Relaxed point defects in CaHfN2 (P43212)

Each is one defect in a periodic cell, named by the atoms that it adds and removes. Nearby atoms may have rearranged, and its site needn't be the most stable one. Unless it was free, the lattice is the bulk crystal's, which may come from another functional.

One N vacancy (Ca20Hf20N39), relaxed in r2SCAN:
79
Lattice="4.7816 0 -9.3472 -4.7816 9.5633 0 19.1265 -14.3449 0" pbc="T T T"
Hf 20.431 -8.238 -9.338
Ca 13.155 -5.989 -9.34
Ca 17.942 -5.948 -9.343
Hf 10.894 -3.467 -9.343
Ca 8.375 -1.174 -9.343
Ca 3.597 3.605 -9.343
N 22.553 -13.116 -9.176
N 17.783 -8.339 -9.171
N 13.025 -3.561 -9.157
N 3.415 6.013 -9.155
N 8.102 1.21 -9.109
N 15.418 -8.414 -7.203
N 10.622 -3.637 -7.196
N 15.494 -3.617 -7.174
N 1.023 5.98 -7.193
Ca 20.331 -10.739 -7.011
Hf 18.039 -8.489 -7.007
Ca 15.54 -6.025 -7.011
Hf 13.271 -3.702 -7.004
Ca 5.976 -1.194 -7.006
Ca 10.798 -1.235 -7.007
Hf 3.396 1.082 -6.988
Hf 8.562 1.053 -7.008
Ca 5.982 3.555 -7.017
Hf 3.711 5.869 -7.013
N 17.971 -10.584 -6.829
N 13.189 -5.786 -6.828
N 17.933 -5.763 -6.824
N 8.411 -1.031 -6.827
N 3.601 3.767 -6.821
N 17.91 -8.187 -4.867
N 8.351 -3.413 -4.86
N 13.134 -3.408 -4.87
N 3.55 1.367 -4.863
N 8.34 1.359 -4.879
Hf 17.829 -10.864 -4.67
Ca 15.542 -8.385 -4.665
Hf 13.027 -6.101 -4.681
Ca 10.754 -3.604 -4.673
Hf 8.26 -1.31 -4.673
Hf 3.469 3.483 -4.674
Ca 1.185 5.973 -4.68
Hf -1.315 8.261 -4.668
Ca 20.288 -13.163 -4.618
Ca 5.944 1.178 -4.629
N 10.929 -6.016 -4.495
N 15.714 -6.011 -4.484
N 6.155 -1.213 -4.495
N 10.946 -1.22 -4.486
N 1.366 3.566 -4.482
N 18.106 -10.72 -2.526
N 13.319 -5.961 -2.534
N 3.77 -1.17 -2.525
N 8.556 -1.165 -2.531
N 3.759 3.608 -2.521
Hf 15.438 -10.622 -2.344
Ca 13.138 -8.358 -2.347
Hf 10.643 -5.874 -2.333
Hf 15.413 -5.912 -2.341
Ca 8.365 -3.571 -2.345
Ca 13.125 -3.574 -2.345
Hf 5.866 -1.096 -2.335
Ca 3.571 1.204 -2.325
Hf 1.083 3.726 -2.337
Ca -1.203 6 -2.326
N 15.515 -8.506 -2.156
N 10.739 -3.771 -2.154
N 1.167 1.007 -2.143
N 5.952 1.015 -2.15
N 1.179 5.818 -2.145
N 15.565 -10.924 -0.195
N 10.782 -6.175 -0.19
N 6.017 -1.372 -0.183
N 1.205 3.4 -0.189
N -3.575 8.21 -0.176
Hf 1.244 1.302 -0.085
Hf 10.851 -3.453 -0.037
Ca 8.396 -1.179 -0.008
Hf 6.142 1.297 -0.012
